Relaxed surfaces of NbSi2 (Fddd)

Miller indices refer to the conventional cell with roughly a = 8.3 Å, b = 4.8 Å, c = 8.8 Å. A slab's termination, or an adsorbate's site, needn't be the most stable one. Unless it was free, the lattice is the bulk crystal's, which may come from another functional.

A (311) slab (10 Nb and 20 Si atoms), relaxed in r2SCAN+rVV10:
30
Lattice="4.9366 0 0 1.4553 7.5747 0 0 0 24.9362" pbc="T T F"
Si 3.908 3.196 7.487
Si 0.189 0.544 7.564
Nb 2.788 5.702 7.673
Si 2.617 0.339 7.949
Si 5.249 5.187 8.056
Nb 1.45 2.777 8.186
Si 1.584 6.739 9.714
Nb 3.925 1.624 9.838
Si 2.786 4.099 9.931
Si 5.247 3.845 10.307
Nb 4.063 6.29 10.419
Si 1.454 1.171 10.48
Si 2.751 2.653 12.091
Nb 1.618 5.121 12.191
Si 3.925 0.001 12.267
Nb 5.217 2.211 12.745
Si 2.909 7.33 12.669
Si 4.083 4.679 12.845
Nb 2.771 1.041 14.517
Si 5.38 6.16 14.456
Si 1.587 3.486 14.629
Si 4.049 3.232 15.005
Nb 2.909 5.707 15.098
Si 0.314 0.592 15.222
Nb 5.384 4.554 16.75
Si 1.585 2.144 16.88
Si 4.217 6.992 16.987
Nb 4.047 1.629 17.263
Si 2.926 4.135 17.449
Si 1.709 6.787 17.372

A (111) slab (8 Nb and 16 Si atoms), relaxed in r2SCAN+rVV10:
24
Lattice="4.8649 0 0 1.1776 4.7941 0 0 0 29.591" pbc="T T F"
Si 1.148 2.543 7.73
Si 2.505 0.629 8.33
Nb 3.676 2.934 8.769
Nb 0.081 0.081 9.559
Si 1.408 2.293 10.09
Si 3.821 4.285 10.928
Si 3.657 1.769 11.122
Si 1.19 3.762 12.055
Nb 1.347 1.162 12.467
Nb 3.762 3.106 13.376
Si 3.903 0.534 13.759
Si 1.459 2.489 14.693
Si 2.46 4.78 14.898
Si 3.703 1.942 15.832
Nb 5.022 4.163 16.215
Nb 1.395 1.314 17.124
Si 2.729 3.507 17.536
Si 3.95 0.706 18.469
Si 4.963 2.985 18.663
Si 1.334 0.182 19.501
Nb 2.661 2.394 20.032
Nb 5.108 4.336 20.822
Si 5.101 1.847 21.261
Si 2.771 4.727 21.861

A (001) slab (8 Nb and 16 Si atoms), relaxed in r2SCAN+rVV10:
24
Lattice="4.7869 0 0 2.3935 4.2354 0 0 0 29.8916" pbc="T T F"
Si 2.466 1.405 7.303
Si 4.715 2.83 7.303
Nb 0 0 7.424
Si 1.217 0.819 9.484
Si 5.964 3.417 9.484
Nb 3.59 2.118 9.589
Nb 2.393 0 11.712
Si 4.802 1.287 11.698
Si 2.378 2.948 11.698
Si 3.589 0.83 13.86
Nb 1.197 2.118 13.875
Si 3.592 3.406 13.86
Nb 0 0 16.017
Si 2.395 1.288 16.032
Si 4.785 2.947 16.032
Si 1.181 0.83 18.194
Nb 3.59 2.118 18.18
Si 5.999 3.405 18.194
Nb 2.393 0 20.302
Si 4.767 1.299 20.408
Si 2.413 2.936 20.408
Nb 1.197 2.118 22.468
Si 3.518 0.712 22.589
Si 3.663 3.523 22.589

A (101) slab (10 Nb and 20 Si atoms), relaxed in r2SCAN+rVV10:
30
Lattice="4.7869 0 0 0 6.0481 0 0 0 28.7113" pbc="T T F"
Si 0.016 2.156 7.484
Si 1.181 5.18 7.484
Nb 3.59 0.006 8.389
Nb 2.393 3.03 8.389
Si 1.191 0.901 9.172
Si 0.006 3.925 9.172
Si 3.615 2.014 10.382
Si 2.369 5.038 10.382
Nb 1.196 2.94 11.35
Nb 0 5.964 11.35
Si 2.398 0.811 12.25
Si 3.585 3.835 12.25
Si 4.786 1.945 13.425
Si 1.197 4.969 13.425
Nb 2.397 2.85 14.356
Nb 3.586 5.874 14.356
Si 1.197 0.73 15.286
Si 4.786 3.754 15.286
Si 3.585 1.864 16.462
Si 2.398 4.889 16.462
Nb 1.196 2.759 17.361
Nb 0 5.784 17.361
Si 2.369 0.661 18.329
Si 3.615 3.685 18.329
Si 0.006 1.774 19.539
Si 1.191 4.798 19.539
Nb 2.393 2.669 20.323
Nb 3.59 5.693 20.323
Si 1.181 0.52 21.228
Si 0.016 3.544 21.228
